Relaxed structures: amorphous SiO2/HfO2 with an oxide layer of 75% Pr and 25% Be

Each slab has the added oxide between SiO2 below and HfO2 above. Learned potentials melted, quenched and relaxed it. DFT then relaxed only its middle, for up to 12 steps.

A slab (Be2Hf24O107Pr6Si24), relaxed in r2SCAN:
163
Lattice="10.5 0 0 0 10.5 0 0 0 29" pbc="T T F"
O 7.792 6.409 5.327
O 9.318 0.576 5.44
O 5.131 6.697 5.435
O 4.4 3.028 5.517
O 6.5 4.325 5.48
O 0.735 9.336 5.464
O 9.634 3.344 5.61
O 1.735 3.892 5.702
O 2.828 7.731 5.724
O 7.236 1.981 5.765
O 10.344 5.91 5.818
Si 6.416 5.857 5.901
Si 8.843 1.992 6.1
Si 5.953 2.95 6.081
O 9.013 8.357 6.08
Si 0.259 4.372 6.221
Si 9.833 9.723 6.176
Si 9.035 6.769 6.282
Si 2.049 9.017 6.322
Si 3.193 3.701 6.43
O 2.794 10.474 6.429
Si 3.943 6.858 6.537
O 3.531 5.275 6.911
O 6.294 5.914 7.53
O 3.059 2.506 7.552
O 9.304 1.963 7.669
O 5.747 2.725 7.67
Si 2.815 0.906 7.782
O 0.318 4.396 7.848
O 4.352 7.884 7.773
O 1.593 8.544 7.804
O 9.842 10.011 7.777
O 8.743 6.346 7.855
Si 10.226 0.905 8.503
O 1.346 0.961 8.473
Si 7.461 5.685 8.633
O 3.918 0.04 8.667
O 7.516 4.09 8.95
Si 3.997 8.921 9.038
Si 6.344 2.965 9.152
Si 1.224 7.883 9.226
Si 0.982 4.686 9.3
O 1.273 6.289 9.346
O 2.406 3.976 9.556
O 10.174 8.241 9.683
O 5.119 3.781 9.832
O 6.989 1.73 9.888
O 9.683 1.021 10
O 7.73 6.633 9.978
O 2.649 8.415 9.973
O 5.254 8.783 10.029
Be 8.412 1.758 10.495
Si 3.696 3.94 10.539
O 10.486 4.23 10.494
Si 8.79 7.792 10.46
O 7.764 8.991 10.982
O 3.587 2.568 11.441
O 3.707 5.248 11.434
Si 6.143 8.833 11.372
O 8.622 2.691 11.737
Si 9.917 3.589 11.888
O 9.482 7.449 11.895
O 5.747 10.186 12.225
O 5.81 7.643 12.364
Pr 3.551 7.01 12.62
O 9.526 4.937 12.819
O 0.538 2.894 12.865
Si 3.603 2.257 12.986
Si 10.104 6.464 13.026
O 1.21 6.316 13.097
O 2.542 1.138 13.438
Be 0.966 1.565 13.717
O 5.03 1.699 13.705
Pr 8.898 9.262 13.685
Si 5.731 0.183 13.755
O 3.433 3.609 13.888
O 10.386 0.391 14.084
O 7.236 0.438 14.279
O 9.559 7.126 14.375
O 4.09 6.098 14.626
Pr 0.665 4.4 14.748
O 4.907 9.873 14.916
Si 3.91 4.611 15.124
O 1.127 2.108 15.293
Pr 7.257 2.665 15.26
Pr 3.37 1.129 15.8
O 5.234 3.946 15.838
O 9.137 3.983 15.751
O 9.138 9.494 16.008
Hf 10.427 0.676 16.137
O 2.586 4.37 16.056
O 1.677 10.181 16.504
O 8.722 1.688 16.934
O 6.013 1.631 17.043
Pr 5.633 8.881 17.095
O 0.458 5.081 17.579
O 7.467 7.382 17.595
Hf 9.359 3.754 17.717
O 3.659 7.729 17.708
O 0.59 2.483 17.775
O 3.565 2.469 17.775
O 7.339 3.684 17.778
O 0.421 7.841 17.843
Hf 9.014 8.759 17.848
Hf 5.366 3.668 17.952
O 3.885 5.035 17.977
O 4.01 10.302 17.966
Hf 2.124 4.012 18.077
Hf 2.155 9.022 18.13
O 10.158 10.396 18.307
O 7.371 9.989 18.377
Hf 7.384 1.433 18.538
O 9.053 5.262 19.208
Hf 0.323 6.41 19.279
Hf 3.92 6.502 19.338
Hf 3.71 1.215 19.358
Hf 0.411 1.32 19.41
O 5.779 5.167 19.394
Hf 7.331 6.407 19.372
O 2.032 0.029 19.52
O 5.578 2.247 19.599
O 9.082 2.345 19.598
O 2.038 5.326 19.601
O 5.603 7.734 19.744
O 2.133 2.58 19.826
O 2.14 7.806 19.826
O 9.09 7.788 19.779
O 0.352 6.596 21.446
O 3.853 6.597 21.446
O 7.354 6.597 21.447
O 0.352 1.345 21.454
O 3.849 1.346 21.454
O 7.35 1.346 21.455
O 0.352 3.872 21.644
O 3.849 3.871 21.641
O 7.351 3.873 21.643
O 0.351 9.123 21.643
O 3.857 9.124 21.642
O 7.355 9.126 21.64
Hf 2.1 2.754 21.936
Hf 5.599 2.757 21.933
Hf 9.1 2.757 21.935
Hf 2.104 8.008 21.926
Hf 5.605 8.008 21.927
Hf 9.102 8.008 21.929
Hf 0.352 0.091 23.037
Hf 3.854 0.092 23.036
Hf 7.354 0.092 23.037
Hf 0.353 5.344 23.031
Hf 3.851 5.345 23.029
Hf 7.352 5.345 23.031
O 2.1 1.385 23.412
O 5.597 1.389 23.409
O 9.104 1.387 23.409
O 2.1 6.637 23.399
O 5.602 6.64 23.401
O 9.105 6.638 23.403
O 2.102 4.195 23.461
O 5.6 4.199 23.455
O 9.101 4.197 23.458
O 2.105 9.443 23.456
O 5.607 9.445 23.458
O 9.1 9.444 23.461

A slab (Be2Hf24O107Pr6Si24), relaxed in r2SCAN:
163
Lattice="10.5 0 0 0 10.5 0 0 0 29" pbc="T T F"
O 3.676 7.601 5.323
O 5.307 5.463 5.538
O 3.082 10.198 5.457
O 2.122 2.226 5.62
O 2.661 4.949 5.614
O 0.123 4.007 5.815
O 5.762 9.239 5.83
Si 3.829 6.07 5.92
O 0.396 0.261 6.048
Si 4.127 9.036 6.002
O 7.866 4.524 6.072
O 7.292 7.121 6.064
O 8.358 9.813 6.127
Si 1.979 0.696 6.196
O 8.884 2.026 6.173
Si 1.704 3.715 6.176
Si 6.698 5.622 6.419
Si 9.169 3.607 6.497
Si 7.172 8.71 6.496
Si 9.377 0.523 6.625
O 3.804 6.419 7.503
O 4.008 9.13 7.619
O 2.336 0.606 7.79
O 1.901 3.538 7.779
O 6.119 5.39 7.971
O 9.402 3.874 8.082
O 7.287 8.563 8.13
O 9.405 0.626 8.252
O 8.967 6.445 8.366
Si 3.455 10.267 8.614
Si 4.685 5.792 8.694
Si 9.754 5.168 8.987
O 0.86 5.498 9.04
Si 8.414 7.812 9.04
O 4.608 0.813 9.137
Si 2.078 4.408 9.106
O 3.732 4.587 9.231
O 9.592 8.834 9.447
Si 9.575 10.45 9.692
O 5.055 6.753 9.937
O 2.69 9.584 9.896
O 0.476 0.491 10.261
O 7.63 7.236 10.329
O 9.277 4.675 10.467
O 1.961 3.679 10.55
O 8.408 0.244 10.764
Pr 4.433 2.193 10.882
Si 6.308 6.535 11.004
Si 1.704 10.244 11.001
O 10.319 6.766 11.326
O 6.344 4.993 11.405
O 6.551 1.899 11.627
O 2.527 0.859 11.865
Si 9.784 5.319 11.867
O 0.971 9.117 11.923
Si 1.977 4.456 12.018
Si 7.67 0.826 12.085
O 2.489 5.936 12.258
O 6.245 7.551 12.318
Si 10.467 7.959 12.403
O 0.444 4.344 12.5
O 3.065 3.486 12.741
O 8.967 8.484 12.783
O 6.917 10.056 12.903
O 8.751 5.455 13.082
Si 7.347 8.473 13.101
O 8.605 1.582 13.156
Pr 7.156 3.764 13.332
Be 2.489 0.652 13.452
Be 2.102 6.774 13.48
O 0.591 7.214 13.703
O 4.951 2.235 13.784
O 3.031 9.816 13.801
Si 4.122 3.6 13.993
O 5.109 4.842 14.003
O 1.883 1.526 14.58
O 3.032 7.284 14.58
O 7.253 7.882 14.608
Si 2.733 8.852 15.05
Pr 9.23 6.613 15.295
Pr 5.73 0.662 15.405
Pr 9.393 1.315 15.438
O 3.243 3.744 15.359
Pr 5.341 6.739 15.385
O 7.427 2.516 15.492
Si 1.986 2.683 15.66
O 7.46 5.176 15.669
O 1.245 9.087 15.707
O 0.553 3.408 15.762
O 4.149 9.113 15.91
O 7.703 10.206 15.913
O 2.404 2.409 17.244
Hf 7.339 3.766 17.17
O 5.547 2.626 17.283
O 9.638 5.433 17.35
O 9.282 8.032 17.304
O 5.441 5.251 17.386
O 9.68 0.122 17.528
O 9.194 2.797 17.462
O 5.946 7.9 17.458
O 2.462 7.803 17.608
O 2.249 5.005 17.66
Hf 0.713 9.108 17.746
Hf 7.608 9.23 17.741
O 2.42 10.321 17.707
O 5.723 10.445 17.663
Hf 0.432 3.952 17.836
Hf 3.969 3.878 17.889
Hf 4.085 9.051 18.014
Hf 9.298 6.562 19.035
Hf 2.267 1.198 19.112
Hf 5.742 1.362 19.104
Hf 9.26 1.364 19.075
O 7.432 2.395 19.081
Hf 2.328 6.473 19.099
Hf 5.93 6.477 19.053
O 0.571 2.418 19.198
O 7.564 5.131 19.244
O 0.551 7.639 19.195
O 3.976 2.431 19.308
O 7.621 7.694 19.278
O 4.176 7.576 19.393
O 7.674 10.383 19.433
O 4.079 5.069 19.543
O 0.495 5.131 19.558
O 0.629 10.35 19.559
O 4.072 10.393 19.599
O 2.328 1.002 21.189
O 5.828 1.005 21.183
O 9.319 1.004 21.186
O 2.33 6.254 21.194
O 5.833 6.256 21.195
O 9.322 6.255 21.197
O 2.333 3.725 21.382
O 5.83 3.728 21.387
O 9.328 3.728 21.385
O 2.332 8.975 21.385
O 5.834 8.974 21.388
O 9.33 8.974 21.385
Hf 0.581 4.841 21.674
Hf 4.081 4.841 21.676
Hf 7.579 4.844 21.679
Hf 0.58 10.089 21.67
Hf 4.083 10.088 21.669
Hf 7.581 10.09 21.669
Hf 2.33 2.252 22.772
Hf 5.829 2.25 22.772
Hf 9.327 2.254 22.771
Hf 2.332 7.504 22.777
Hf 5.833 7.503 22.782
Hf 9.33 7.505 22.781
O 0.573 0.957 23.142
O 4.083 0.955 23.142
O 7.576 0.957 23.143
O 0.582 6.207 23.149
O 0.582 3.398 23.194
O 4.078 3.397 23.201
O 7.579 3.399 23.201
O 4.081 6.207 23.151
O 7.578 6.208 23.159
O 4.082 8.649 23.199
O 0.581 8.65 23.2
O 7.584 8.652 23.204

A slab (Be2Hf24O107Pr6Si24), relaxed in r2SCAN:
163
Lattice="10.5 0 0 0 10.5 0 0 0 29" pbc="T T F"
O 2.317 4.683 5.226
O 4.77 3.497 5.42
O 10.159 4.002 5.389
O 4.715 6.122 5.497
O 7.372 3.883 5.778
Si 3.841 4.795 5.819
O 1.594 2.268 6
Si 1.159 3.825 6.015
O 6.919 7.622 6.03
O 6.469 1.469 6.252
Si 6.066 3.047 6.303
Si 8.874 3.632 6.34
O 2.811 0.039 6.372
O 8.157 9.908 6.373
Si 5.41 7.195 6.507
O 8.982 2.022 6.634
O 4.389 8.449 6.575
O 9.612 7.793 6.787
Si 7.846 0.887 6.929
Si 8.081 8.376 6.914
Si 2.26 1.358 7.149
Si 3.17 9.232 7.266
O 3.602 4.779 7.418
O 1.856 8.238 7.432
O 1.033 4.197 7.601
O 8.996 4.578 7.663
O 5.712 3.369 7.875
Si 0.318 7.854 7.908
O 3.384 2.216 7.961
O 5.585 6.609 8.022
O 1.217 0.791 8.252
Si 4.162 3.597 8.36
O 7.768 0.681 8.515
Si 10.361 4.846 8.515
O 7.567 8.204 8.474
O 3.718 9.927 8.642
O 0.245 6.421 8.681
O 10.392 9.069 8.884
Si 6.375 7.394 9.208
Si 0.472 0.012 9.441
O 10.115 3.954 9.835
O 3.924 3.882 9.891
Si 4.701 9.941 9.919
O 5.65 0.769 9.996
Si 7.295 0.984 10.013
O 9.98 1.171 9.95
O 5.49 8.528 9.959
O 6.829 6.357 10.367
O 7.924 2.413 10.521
Si 9.568 2.611 10.587
O 1.398 10.17 10.719
O 7.813 10.321 11.02
O 3.745 6.233 11.146
Si 3.53 4.664 11.272
O 3.898 9.883 11.344
O 1.921 4.372 11.575
Si 7.629 6.25 11.765
O 10.332 2.69 12.02
O 8.571 7.534 12.044
Si 2.353 9.886 11.966
O 8.248 4.789 12.055
O 4.462 3.991 12.401
Si 7.355 10.143 12.553
Si 0.95 3.684 12.69
O 2.153 8.457 12.678
Pr 4.464 7.593 12.751
O 6.507 8.779 12.814
O 2.421 0.498 13.136
O 6.639 0.962 13.128
O 6.846 6.395 13.296
Pr 4.399 2.102 13.506
O 0.07 4.862 13.47
O 8.56 9.648 13.601
Si 7.92 7.936 13.654
O 1.906 2.981 13.754
Hf 8.602 4.93 14.011
Pr 1.036 6.953 14.182
O 9.084 6.909 14.407
O 8.864 3.031 14.687
O 3.53 6.55 14.669
O 4.14 9.399 14.657
Hf 2.46 10.246 15.113
Pr 7.831 0.979 15.259
Be 2.263 3.216 15.251
O 3.815 3.824 15.326
O 7.199 8.309 15.262
Be 4.205 5.324 15.363
O 0.948 8.991 15.42
O 5.779 1.904 15.548
O 2.832 1.607 15.786
O 1.125 3.883 16.125
O 5.344 5.761 16.348
O 8.18 4.798 16.432
O 0.758 6.466 16.412
Pr 4.708 8.072 16.406
Hf 9.727 3.467 16.581
Hf 4.429 2.436 16.848
Si 7.819 8.495 16.759
O 9.23 1.676 17.133
O 2.826 9.593 17.095
O 9.35 8.65 17.203
O 6.981 9.882 17.206
Hf 0.939 8.372 17.414
Hf 6.682 5.211 17.731
O 2.798 7.013 17.701
O 7.268 7.258 17.683
O 3.061 3.754 17.887
Hf 1.419 5.199 17.854
O 5.683 3.476 18.149
O 4.596 0.988 18.404
O 10.409 3.941 18.429
O 0.781 10.26 18.451
O 0.141 6.922 18.819
O 4.858 8.848 18.925
Hf 2.785 10.498 19.012
Hf 6.364 10.393 19.097
O 5.108 5.741 19.227
Pr 10.019 1.512 19.345
Hf 8.74 7.18 19.318
Hf 3.752 7.26 19.422
Hf 4.139 4.03 19.471
O 7.782 5.485 19.553
O 7.472 1.401 19.712
O 2.1 1.711 19.802
O 2.53 5.354 19.785
O 2.331 8.703 19.841
O 7.614 8.868 19.807
O 3.612 0.036 21.424
O 8.863 0.029 21.431
O 3.61 3.538 21.428
O 8.861 3.535 21.431
O 3.606 7.045 21.426
O 8.858 7.034 21.43
O 1.086 0.037 21.619
O 6.338 0.036 21.624
O 1.085 3.538 21.619
O 6.337 3.537 21.625
O 1.081 7.039 21.619
O 6.333 7.037 21.622
Hf 2.203 1.787 21.909
Hf 7.453 1.786 21.917
Hf 2.199 5.29 21.91
Hf 7.449 5.288 21.916
Hf 2.202 8.788 21.908
Hf 7.451 8.786 21.915
Hf 4.865 0.035 23.009
Hf 10.12 0.033 23.011
Hf 4.865 3.535 23.012
Hf 10.117 3.535 23.012
Hf 4.862 7.038 23.01
Hf 10.115 7.036 23.012
O 0.766 1.785 23.432
O 3.574 1.789 23.381
O 6.014 1.786 23.438
O 8.826 1.788 23.387
O 0.764 5.287 23.435
O 3.57 5.292 23.381
O 6.011 5.287 23.438
O 8.824 5.288 23.386
O 0.766 8.787 23.435
O 3.573 8.793 23.381
O 6.013 8.784 23.437
O 8.824 8.785 23.388

A slab (Be2Hf24O107Pr6Si24), relaxed in r2SCAN:
163
Lattice="10.5 0 0 0 10.5 0 0 0 29" pbc="T T F"
O 1.498 8.148 5.169
O 4.139 8.991 5.298
O 9.318 9.075 5.27
O 6.758 9.815 5.538
O 3.448 6.298 5.588
Si 2.994 7.885 5.772
Si 0.307 8.926 5.96
O 0.81 10.486 6.063
Si 5.265 9.789 6.224
Si 8.231 9.89 6.197
O 5.073 0.924 6.399
O 8.931 0.849 6.588
O 4.364 3.748 6.629
O 0.397 2.699 6.841
Si 3.603 5.219 6.849
Si 0.012 1.104 6.951
Si 4.455 2.186 7.236
O 2.082 4.79 7.28
O 2.952 1.601 7.434
O 2.825 8.132 7.379
O 10.45 8.149 7.378
O 5.263 8.869 7.602
O 8.076 9.159 7.63
Si 1.056 3.74 7.949
O 4.382 6.175 7.957
O 8.307 6.559 8.049
Si 4.171 7.804 8.238
Si 9.045 8.014 8.208
O 0.596 0.721 8.449
O 5.297 2.321 8.635
Si 2.056 1.378 8.767
O 6.665 4.502 8.75
O 10.365 4.466 8.756
O 1.801 2.917 9.174
Si 7.439 5.872 9.26
Si 5.543 3.644 9.554
O 3.936 8.335 9.746
O 2.894 0.421 9.786
O 6.467 6.975 9.849
O 9.325 8.337 9.793
O 4.301 4.581 10.09
O 1.363 8.829 10.098
Si 9.868 4.461 10.306
O 8.428 5.175 10.35
Si 2.825 9.387 10.352
O 10.074 0.224 10.709
O 9.83 2.914 10.844
Si 10.395 9.114 10.771
O 5.533 2.936 11.154
O 0.247 5.434 11.294
O 6.654 0.434 11.637
Si 4.189 4.01 11.641
Si 10.097 1.526 11.658
Pr 6.22 8.258 11.687
Be 5.535 1.461 11.781
O 2.775 3.263 11.832
O 3.337 9.336 11.885
O 10.456 8.655 12.281
O 1.018 1.562 12.474
O 4.4 1.09 12.703
O 8.935 1.299 12.748
Si 7.642 0.348 12.94
O 4.474 4.835 12.931
Si 10.485 5.441 12.903
O 6.607 6.462 12.862
Si 1.784 2.879 13.055
O 7.837 9.271 13.209
Si 3.955 10.139 13.17
O 0.557 3.938 13.293
O 8.916 5.242 13.306
O 5.014 9.059 13.842
Si 7.543 5.811 13.944
O 0.628 6.406 13.98
O 6.963 0.911 14.311
Pr 0.629 8.827 14.424
O 2.902 10.116 14.389
O 2.429 2.951 14.543
O 6.917 4.572 14.88
Pr 4.247 4.625 15.231
O 7.777 6.915 15.157
Be 3.821 8.932 15.194
O 2.79 7.766 15.282
O 0.901 0.584 15.43
O 9.08 2.567 15.444
Pr 6.893 9.214 15.522
O 5.052 2.51 15.614
Hf 7.034 2.449 15.68
Pr 0.307 4.211 15.757
O 9.286 9.519 16.008
Pr 3.141 1.237 16.153
Hf 9.873 1.013 16.437
O 2.223 5.499 16.473
O 4.493 9.464 16.516
Si 2.196 7.108 16.63
Hf 7.359 5.761 16.849
O 0.73 7.774 16.917
O 7.429 0.806 17.018
O 5.322 5.836 16.956
O 9.591 5.448 17.238
O 7.274 3.693 17.308
O 0.46 2.496 17.495
O 7.626 7.999 17.599
O 3.737 3.648 17.892
O 3.106 7.431 17.932
Hf 9.674 8.709 17.918
O 10.477 0.052 18.234
O 3.813 0.757 18.326
Hf 3.999 5.625 18.717
O 7.353 5.757 18.837
Hf 3.94 9.182 18.753
Hf 7.253 0.569 19.066
Hf 0.069 5.658 19.074
Hf 7.327 3.714 19.267
O 5.181 7.317 19.337
Hf 0.279 1.709 19.381
O 8.697 1.98 19.354
O 6.024 2.075 19.413
Hf 3.937 2.41 19.397
O 9.582 7.305 19.357
O 2.043 5.267 19.458
Hf 7.13 7.611 19.566
O 8.522 9.529 19.589
O 2.308 9.527 19.717
O 5.797 9.697 19.654
O 5.372 4.428 19.774
O 9.269 4.361 19.791
O 2.006 2.396 19.899
O 0.316 0.666 21.359
O 3.801 0.659 21.354
O 7.321 0.661 21.359
O 0.317 5.916 21.354
O 3.817 5.912 21.357
O 7.299 5.915 21.359
O 3.81 3.382 21.541
O 7.305 3.388 21.547
O 0.316 8.639 21.546
O 3.814 8.635 21.548
O 0.311 3.393 21.557
O 7.317 8.639 21.556
Hf 2.064 4.506 21.838
Hf 5.556 4.508 21.842
Hf 9.058 4.503 21.839
Hf 5.564 9.75 21.838
Hf 2.064 9.756 21.84
Hf 9.067 9.757 21.846
Hf 0.312 1.92 22.943
Hf 3.808 1.919 22.935
Hf 7.308 1.922 22.937
Hf 0.316 7.172 22.937
Hf 3.813 7.168 22.941
Hf 7.312 7.168 22.943
O 2.06 0.628 23.315
O 5.558 0.628 23.302
O 9.066 0.629 23.317
O 2.065 5.878 23.309
O 5.558 5.876 23.32
O 9.061 5.878 23.305
O 2.065 3.07 23.366
O 5.555 3.068 23.366
O 9.054 3.069 23.365
O 2.063 8.32 23.367
O 5.562 8.318 23.368
O 9.068 8.318 23.369

A slab (Be2Hf24O107Pr6Si24), relaxed in r2SCAN:
163
Lattice="10.5 0 0 0 10.5 0 0 0 29" pbc="T T F"
O 9.98 6.447 5.144
O 8.835 9.25 5.165
O 1.002 4.284 5.49
O 8.344 1.584 5.571
Si 9.176 7.733 5.782
O 4.013 0.08 5.946
O 3.7 4.014 5.907
O 8.813 4.104 5.885
O 5.351 8.254 5.938
O 2.123 1.965 6.011
Si 10.143 5.045 5.984
O 7.734 7.048 5.974
Si 8.335 0.041 6.093
O 6.27 3.27 6.156
Si 2.203 3.553 6.316
Si 7.845 2.907 6.407
O 1.362 9.98 6.369
O 6.756 10.362 6.433
O 5.545 5.747 6.526
Si 2.582 0.539 6.598
Si 5.262 9.753 6.562
Si 5.084 4.227 6.724
Si 6.294 7.138 6.655
O 10.095 8.07 7.079
O 9.394 0.018 7.349
Si 0.196 9.522 7.434
O 10.331 5.324 7.587
O 1.98 3.914 7.904
O 7.871 2.614 8.022
O 4.989 9.603 8.149
O 2.798 0.661 8.197
O 6.611 7.559 8.203
O 4.756 4.007 8.293
Si 0.583 4.335 8.633
O 10.26 2.956 8.806
O 0.914 9.46 8.883
Si 5.972 8.731 9.156
Si 8.755 2.68 9.413
Si 1.794 0.274 9.461
O 7.153 9.739 9.695
Si 5.105 3.556 9.806
O 0.89 5.186 9.944
O 8.449 1.216 10.049
O 0.584 1.035 10.143
O 6.349 2.527 10.054
O 5.303 7.836 10.319
O 5.197 0.418 10.364
Si 6.809 0.844 10.366
O 3.82 2.709 10.405
O 5.334 5.001 10.522
O 3.157 6.521 10.504
O 8.594 3.779 10.657
O 2.78 0.135 10.768
Si 4.721 6.454 10.94
Si 3.988 1.211 11.013
Si 1.669 6.131 10.993
Pr 9.496 9.24 10.954
O 0.772 7.382 11.476
Be 0.59 1.206 11.677
O 7.012 0.621 11.978
O 8.187 7.84 12.079
O 1.26 2.425 12.273
Si 8.613 3.977 12.292
O 1.975 5.155 12.295
O 5.077 6.509 12.527
O 0.196 10.444 12.505
O 4.079 1.351 12.637
O 10.096 4.522 12.678
Si 1.094 3.871 12.883
O 8.504 2.51 13.04
O 7.616 5.024 13.013
Si 7.532 1.252 13.339
O 3.176 8.014 13.599
Hf 7.559 6.995 13.671
Pr 2.225 10.211 13.819
Pr 0.747 6.903 13.947
Si 4.478 7.152 13.924
Si 4.599 1.802 14.109
O 7.96 0.005 14.226
O 6.249 1.965 14.174
O 1.402 3.966 14.437
O 5.831 8 14.41
O 4.075 3.206 14.638
O 9.111 7.678 14.679
O 4.242 5.896 14.941
O 4.213 0.535 15.025
O 1.129 8.765 15.084
O 1.157 0.986 15.619
Pr 6.077 4.21 15.716
Hf 2.788 4.548 15.747
Pr 9.808 9.922 15.675
O 7.495 5.975 15.761
Pr 6.16 10.015 15.883
O 1.47 6.073 15.996
O 7.987 0.694 16.654
O 4.252 4.259 17.204
O 1.781 3.649 17.273
Hf 1.335 1.652 17.426
Hf 8.188 6.84 17.385
O 9.89 8.195 17.524
O 6.998 8.517 17.452
O 6.791 3.139 17.697
Hf 1.034 6.916 17.705
O 2.941 7.582 17.68
O 9.929 2.64 17.855
O 0.242 0.139 18.148
O 9.837 5.665 18.095
O 3.211 1.649 18.2
Hf 8.174 1.738 18.23
O 5.715 0.378 18.419
O 7.065 5.884 18.61
Be 4.623 1.422 18.755
Hf 3.14 3.78 18.938
O 1.839 5.522 19.096
Hf 10.267 4.078 19.246
Hf 6.647 9.312 19.313
Hf 6.345 4.276 19.352
Hf 3.413 6.993 19.419
Hf 10.012 9.282 19.363
O 8.307 0.141 19.467
O 4.53 5.327 19.517
O 4.881 2.711 19.729
O 1.201 8.068 19.715
O 1.35 2.929 19.78
O 8.347 3.294 19.803
O 8.356 8.108 19.788
O 4.99 8.174 19.826
O 10.106 4.165 21.447
O 3.105 4.163 21.45
O 6.609 4.168 21.452
O 3.12 9.417 21.457
O 6.616 9.419 21.462
O 10.111 9.414 21.459
O 3.111 1.641 21.647
O 10.111 1.64 21.641
O 3.111 6.894 21.645
O 10.111 6.893 21.645
O 6.612 1.644 21.654
O 6.611 6.894 21.652
Hf 1.36 2.759 21.931
Hf 4.86 2.759 21.938
Hf 8.363 2.759 21.935
Hf 1.362 8.009 21.94
Hf 4.863 8.011 21.944
Hf 8.363 8.013 21.945
Hf 3.112 0.175 23.039
Hf 6.613 0.177 23.043
Hf 10.113 0.177 23.037
Hf 3.107 5.423 23.031
Hf 6.61 5.424 23.036
Hf 10.109 5.423 23.03
O 1.358 4.134 23.4
O 4.858 4.134 23.405
O 8.36 4.135 23.404
O 1.365 9.385 23.409
O 4.863 9.387 23.414
O 8.363 9.386 23.417
O 1.359 1.327 23.463
O 4.859 1.327 23.468
O 8.366 1.328 23.465
O 1.36 6.573 23.461
O 4.857 6.573 23.467
O 8.362 6.574 23.465

A slab (Be2Hf24O107Pr6Si24), relaxed in r2SCAN:
163
Lattice="10.5 0 0 0 10.5 0 0 0 29" pbc="T T F"
O 6.786 10.088 5.394
O 1.712 0.873 5.523
O 9.535 0.22 5.599
O 4.285 0.281 5.587
O 4.627 8.132 5.654
O 3.583 2.873 5.946
O 4.343 5.45 5.901
O 7.779 2.079 5.954
O 2.183 6.984 5.969
Si 5.308 9.598 6.005
Si 8.001 0.454 6.132
Si 3.167 1.306 6.155
Si 0.483 0.132 6.334
O 9.868 6.897 6.278
Si 3.774 6.914 6.365
O 8.024 4.979 6.545
O 0.832 9.074 6.607
Si 4.42 4.039 6.729
Si 0.841 7.464 6.757
Si 7.532 3.424 6.877
O 5.934 3.531 6.936
Si 8.569 6.41 7.168
O 7.524 7.674 7.41
O 5.565 9.463 7.602
O 7.997 10.326 7.661
O 0.487 0.898 7.781
O 3.092 1.121 7.76
O 3.866 6.94 8.01
O 8.294 2.97 8.229
O 3.903 4.361 8.243
Si 7.041 9.083 8.163
O 1.005 6.893 8.281
Si 1.804 0.98 8.726
O 9.058 6.115 8.678
Si 3.947 5.738 9.116
Si 10.282 6.95 9.397
O 2.08 10.121 9.59
O 6.863 8.845 9.734
O 1.575 2.205 9.772
Si 8.154 2.877 9.792
O 9.873 8.541 9.757
O 7.689 1.379 10.138
O 2.698 5.655 10.124
O 5.223 5.709 10.125
O 7.014 3.873 10.236
O 9.623 3.112 10.403
O 4.314 8.973 10.441
O 0.268 6.226 10.77
Si 0.402 2.238 10.887
Si 5.814 9.135 10.933
Si 2.807 9.409 10.853
O 10.447 0.611 11.037
Si 9.831 9.568 11.041
O 2.15 7.981 11.137
Si 6.043 4.739 11.181
Si 1.853 6.405 11.263
O 5.882 0.148 11.519
Si 7.385 0.727 11.564
O 8.356 9.909 11.623
O 7.121 5.751 11.879
O 2.688 10.386 12.141
O 6.241 8.253 12.22
O 5.343 3.866 12.32
O -0.001 8.741 12.258
O 0.671 2.83 12.355
O 2.012 5.837 12.75
O 7.615 1.649 12.842
Si 6.968 6.96 12.899
O 8.547 7.171 13.31
Si 9.826 8.169 13.624
Pr 9.928 1.315 13.685
Pr 10.389 4.906 13.728
Si 2.828 10.472 13.792
O 5.92 6.73 14.082
O 4.219 0.776 14.156
Pr 5.864 2.591 14.199
O 3.093 8.913 14.291
O 9.259 9.521 14.275
O 1.547 0.614 14.537
O 0.341 7.294 14.485
O 9.076 3.313 14.711
Pr 2.65 6.647 14.955
Pr 5.324 9.237 14.967
O 1.261 4.829 15.511
Be 5.785 6.07 15.451
O 5.982 4.554 15.646
O 6.763 0.594 15.686
O 9.486 1.128 15.944
O 7.248 8.294 15.885
Hf 8.446 9.892 16.053
Be 9.074 2.671 16.166
O 4.924 6.977 16.394
Pr 1.097 0.979 17.102
O 10.181 3.099 17.237
O 7.732 2.698 17.327
O 10.052 9.34 17.273
O 5.066 9.738 17.342
O 5.115 2.596 17.441
O 2.371 2.939 17.442
O 2.326 6.393 17.436
O 10.244 6.308 17.509
O 2.283 9.439 17.457
Hf 6.376 4.269 17.627
Hf 1.028 4.566 17.607
O 7.332 6.121 17.615
Hf 6.248 0.962 17.849
Hf 6.353 7.943 17.767
O 7.543 9.776 17.902
Hf 0.922 7.936 17.968
O 4.803 4.681 18.824
O 10.063 0.977 19.006
Hf 3.614 2.697 18.963
Hf 9.02 2.759 19.04
Hf 8.879 6.165 19.047
Hf 3.623 9.718 18.964
Hf 3.569 6.243 19.069
O 4.779 7.873 19.089
Hf 9.069 9.75 19.188
O 4.808 0.907 19.257
O 10.112 4.497 19.284
O 2.355 0.976 19.377
O 7.554 4.361 19.444
O 7.526 1.146 19.506
O 2.299 4.54 19.453
O 7.553 7.888 19.494
O 2.26 7.959 19.547
O 10.099 7.984 19.471
O 3.438 2.73 21.155
O 8.689 2.726 21.151
O 3.438 6.229 21.154
O 8.687 6.225 21.152
O 3.438 9.727 21.154
O 8.687 9.725 21.152
O 6.16 2.726 21.349
O 0.91 6.228 21.349
O 6.159 6.226 21.347
O 0.91 9.728 21.35
O 6.159 9.726 21.348
O 0.909 2.726 21.351
Hf 2.022 0.977 21.638
Hf 7.272 0.976 21.634
Hf 2.023 4.479 21.638
Hf 7.273 4.476 21.634
Hf 2.024 7.978 21.637
Hf 7.272 7.977 21.635
Hf 4.687 2.726 22.739
Hf 9.935 2.726 22.738
Hf 4.686 6.225 22.738
Hf 9.935 6.225 22.738
Hf 4.686 9.725 22.739
Hf 9.936 9.725 22.739
O 3.389 0.979 23.112
O 8.638 0.979 23.11
O 3.389 4.483 23.114
O 8.639 4.478 23.11
O 3.389 7.979 23.113
O 8.638 7.977 23.11
O 0.581 0.976 23.162
O 5.831 0.976 23.16
O 0.579 4.476 23.16
O 5.831 4.475 23.16
O 0.581 7.976 23.162
O 5.832 7.975 23.158
